Relaxed structures from a DFT study of an adlayer of C2H5 on Al/Sc-terminated Al3Sc(111)

They can include metastable forms and reference structures, such as a clean host or a free molecule. Learned potentials proposed many of the starting structures, and made any amorphous part.

A slab (Al48C28H70Sc16), relaxed in rev-vdW-DF2 with the first 32 atoms held:
162
Lattice="11.5808 0 0 -5.7904 10.0292 0 0 0 25" pbc="T T F"
Sc 0 0 6
Al 2.895 0 6
Sc 5.79 0 6
Al 8.686 0 6
Al -1.448 2.507 6
Al 1.448 2.507 6
Al 4.343 2.507 6
Al 7.238 2.507 6
Sc -2.895 5.015 6
Al 0 5.015 6
Sc 2.895 5.015 6
Al 5.79 5.015 6
Al -4.343 7.522 6
Al -1.448 7.522 6
Al 1.448 7.522 6
Al 4.343 7.522 6
Al 1.448 0.836 8.364
Al 4.343 0.836 8.364
Al 7.238 0.836 8.364
Al 10.133 0.836 8.364
Sc 0 3.343 8.364
Al 2.895 3.343 8.364
Sc 5.79 3.343 8.364
Al 8.686 3.343 8.364
Al -1.448 5.85 8.364
Al 1.448 5.85 8.364
Al 4.343 5.85 8.364
Al 7.238 5.85 8.364
Sc -2.895 8.358 8.364
Al 0 8.358 8.364
Sc 2.895 8.358 8.364
Al 5.79 8.358 8.364
Al 0.003 1.658 10.671
Al -1.515 4.223 10.7
Al 4.309 4.198 10.717
Al 7.248 4.186 10.728
Al 2.898 6.673 10.671
Al -4.377 9.213 10.718
Al -1.437 9.2 10.729
Al 1.381 9.236 10.7
Sc 2.896 1.695 10.759
Al 5.782 1.713 10.757
Sc 8.679 1.653 10.794
Al -2.904 6.727 10.757
Sc -0.007 6.667 10.794
Sc 5.791 6.71 10.76
Al 1.372 4.134 10.853
Al 4.267 9.149 10.854
Al -1.217 2.606 12.898
Al 5.801 4.93 12.919
Al 1.677 7.619 12.899
Al -2.884 9.945 12.919
Sc 0.081 0.053 13.05
Sc 2.975 5.066 13.048
Sc 5.743 0.11 13.137
Sc -2.944 5.125 13.139
Al 7.367 2.624 13.205
Al -1.321 7.638 13.208
Al 8.646 0.024 13.346
Al 4.29 2.526 13.3
Al -0.04 5.041 13.349
Al 7.186 7.541 13.306
H 1.856 3.656 14.198
H 4.754 8.677 14.203
C 2.883 3.439 14.605
C 5.78 8.458 14.609
C 5.196 1.707 15.04
C -3.496 6.719 15.048
H 6.152 1.135 15.051
H 9.069 2.435 15.063
H 2.7 2.47 15.085
C 8.267 3.196 15.065
H 8.867 4.136 15.083
H -2.542 6.143 15.061
H 0.383 7.452 15.065
H 5.594 7.488 15.088
C -0.421 8.211 15.067
H 0.177 9.153 15.084
H 0.499 0.521 15.237
H 5.59 2.716 15.244
H 3.389 5.534 15.231
H -3.1 7.727 15.255
C 0.05 4.949 15.442
C 2.949 9.966 15.438
C 3.321 4.486 15.631
C -5.361 9.502 15.637
H 7.842 0.507 15.73
H -0.85 5.516 15.733
H 9.578 0.563 15.787
H 0.886 5.577 15.794
H -0.779 2.966 15.886
H 2.105 7.994 15.898
H 3.494 0.662 15.98
H 4.326 4.268 16.02
H 6.378 5.676 15.982
H -4.356 9.283 16.026
H 0.963 3.063 16.131
H 3.851 8.071 16.119
C 0.027 3.635 16.223
C 2.923 8.654 16.222
C 4.357 1.289 16.257
C 7.241 6.302 16.263
C 7.612 3.123 16.459
H 2.629 4.571 16.484
C -1.075 8.139 16.461
H 5.527 9.587 16.49
H 6.7 3.727 16.553
H -1.986 8.743 16.556
H 7.348 2.091 16.727
H -1.338 7.107 16.729
H 3.97 2.167 16.797
H 6.852 7.18 16.801
H 4.954 0.72 16.985
H 7.834 5.732 16.994
H 8.316 3.477 17.232
H -0.37 8.493 17.233
H -0.137 3.827 17.302
H 2.775 8.849 17.304
H 1.971 0.946 17.789
H 9.942 1.64 17.822
H 4.879 5.843 17.811
H 1.277 6.683 17.824
H 4.22 4.443 18.622
H -4.395 9.569 18.649
H 9.917 0.147 18.729
H 1.18 5.184 18.716
C 1.77 0.569 18.811
C 4.639 5.449 18.818
C 10.016 1.242 18.853
C 1.332 6.271 18.85
H -1.963 9.879 19.149
H 6.656 4.63 19.17
H 7.864 1.537 19.26
H -0.803 6.66 19.269
Al 0.256 1.635 19.516
Al 3.167 6.575 19.52
C 3.085 0.525 19.607
C 5.935 5.322 19.637
H 3.551 1.52 19.678
C 8.849 1.784 19.694
H 6.441 6.293 19.748
C 0.194 6.861 19.699
H 8.891 2.882 19.786
H 0.286 7.955 19.796
H 5.477 8.678 20.276
H 2.508 3.772 20.367
H -0.092 3.967 20.392
H 2.882 8.912 20.398
H 2.927 0.173 20.639
H 8.861 1.379 20.719
H 5.741 4.944 20.654
H 0.192 6.452 20.722
C 0.462 3.109 20.822
C 3.439 8.049 20.813
C 1.872 3.553 21.241
C 4.871 8.474 21.174
H -0.127 2.843 21.72
H 5.399 7.688 21.733
H 2.881 7.796 21.735
H 2.393 2.769 21.811
H 4.892 9.384 21.802
H 1.856 4.456 21.877

A slab (Al48C28H70Sc16), relaxed in rev-vdW-DF2 with the first 32 atoms held:
162
Lattice="11.5808 0 0 -5.7904 10.0292 0 0 0 25" pbc="T T F"
Sc 0 0 6
Al 2.895 0 6
Sc 5.79 0 6
Al 8.686 0 6
Al -1.448 2.507 6
Al 1.448 2.507 6
Al 4.343 2.507 6
Al 7.238 2.507 6
Sc -2.895 5.015 6
Al 0 5.015 6
Sc 2.895 5.015 6
Al 5.79 5.015 6
Al -4.343 7.522 6
Al -1.448 7.522 6
Al 1.448 7.522 6
Al 4.343 7.522 6
Al 1.448 0.836 8.364
Al 4.343 0.836 8.364
Al 7.238 0.836 8.364
Al 10.133 0.836 8.364
Sc 0 3.343 8.364
Al 2.895 3.343 8.364
Sc 5.79 3.343 8.364
Al 8.686 3.343 8.364
Al -1.448 5.85 8.364
Al 1.448 5.85 8.364
Al 4.343 5.85 8.364
Al 7.238 5.85 8.364
Sc -2.895 8.358 8.364
Al 0 8.358 8.364
Sc 2.895 8.358 8.364
Al 5.79 8.358 8.364
Al 4.29 4.178 10.611
Al 1.369 9.23 10.64
Al -0.008 1.681 10.738
Sc 8.671 1.68 10.695
Al -1.462 4.245 10.727
Al -2.904 6.707 10.733
Sc 5.777 6.683 10.69
Al -4.366 9.248 10.747
Al 4.301 9.2 10.739
Sc 2.884 1.677 10.804
Al 1.489 4.216 10.831
Al 7.158 4.154 10.765
Al 2.887 6.638 10.847
Sc 0.012 6.701 10.827
Al -1.408 9.236 10.833
Al 5.768 1.647 10.872
Al -1.427 2.471 12.903
Al 7.205 7.478 12.924
Al 2.402 10.005 12.925
Sc 8.586 5.036 13.047
Al 4.885 5.129 12.968
Sc 11.472 0.021 13.119
Al 7.318 2.556 13.109
Al -0.066 4.93 13.088
Al 4.354 7.713 13.055
Al -2.99 9.934 13.08
Al 4.441 2.473 13.175
Al 1.647 2.758 13.157
Al 1.619 7.46 13.242
Al -1.203 7.786 13.159
H 6.812 4.864 14.401
C -0.94 1.793 14.761
H 6.048 3.447 14.814
C 7.066 3.861 14.812
H -1.948 4.362 14.788
C -3.777 6.864 14.773
H 5.634 1.064 14.897
H 3.393 9.275 14.908
H -4.855 9.404 14.862
H -0.343 0.902 15.004
H 1.576 1.024 15.026
H -0.266 2.621 15.003
C -1.025 4.961 14.987
H -3.132 5.996 14.972
H -1.321 6.014 15.013
H 2.735 6.072 14.979
H -3.105 7.705 14.965
C -3.917 10 14.989
H 3.06 3.747 15.146
H 0.226 8.775 15.129
C 4.381 8.821 15.1
H 3.845 1.029 15.161
C 4.741 1.657 15.179
H 1.326 4.239 15.179
H 4.124 7.74 15.16
H -1.51 9.243 15.177
C 2.021 3.399 15.306
H 0.953 6.095 15.287
C 1.867 6.701 15.264
C -0.808 8.408 15.287
H 8.738 1.035 15.525
H 8.963 2.759 15.614
H 5.896 6.166 15.589
C 9.484 1.819 15.729
C 6.712 6.869 15.821
H 6.268 7.854 15.851
C 7.448 4.043 16.293
C -0.724 4.577 16.438
H 8.341 4.658 16.437
C -3.519 9.631 16.42
C 4.905 2.417 16.494
H 4.617 3.485 16.469
C 2.078 7.504 16.549
H 1.792 8.571 16.485
H 0.816 2.118 16.614
C 1.784 2.638 16.6
H -0.602 3.508 16.607
H -2 7.129 16.603
C -1.024 7.631 16.574
H -3.313 8.574 16.579
C 4.743 9.214 16.564
H 5.49 10.011 16.648
H -0.268 6.87 16.732
H 3.152 0.158 16.772
H 9.791 1.732 16.786
H 2.548 1.892 16.788
H 5.949 2.435 16.832
H 7.643 3.101 16.817
H 6.634 4.54 16.835
H 0.174 5.065 16.843
H 7.082 6.643 16.837
H 3.13 7.531 16.861
Sc 5.36 0.074 17.093
H -1.513 4.912 17.133
Sc 2.431 5.098 17.108
H 3.848 9.588 17.078
H 5.11 8.374 17.17
H -4.289 9.905 17.16
H 4.309 2.019 17.354
H 1.5 7.135 17.433
H 7.977 0.991 17.524
H 5.05 6.014 17.479
H 1.722 3.213 17.571
H -1.047 8.188 17.558
C 4.318 5.527 18.145
C 7.21 0.547 18.18
H 6.723 1.42 18.677
H 5.548 3.804 18.738
H 3.823 6.371 18.684
H 2.597 8.849 18.86
H -2.462 9.236 18.929
H 0.412 4.271 18.988
C 1.29 4.941 19.034
C -1.584 9.905 19.006
C 5.034 4.667 19.188
H 3.035 1.716 19.287
H 0.14 6.79 19.333
C 2.088 9.734 19.27
H 2.062 4.37 19.596
H -0.832 9.332 19.591
H 5.804 5.229 19.748
H 8.643 0.269 19.835
C 3.818 1.129 19.799
C 0.925 6.196 19.834
H 4.33 4.264 19.932
H 4.676 1.803 19.952
H 1.79 6.863 19.973
H 1.355 9.368 20.006
H 3.419 0.894 20.802
H 0.539 5.965 20.843
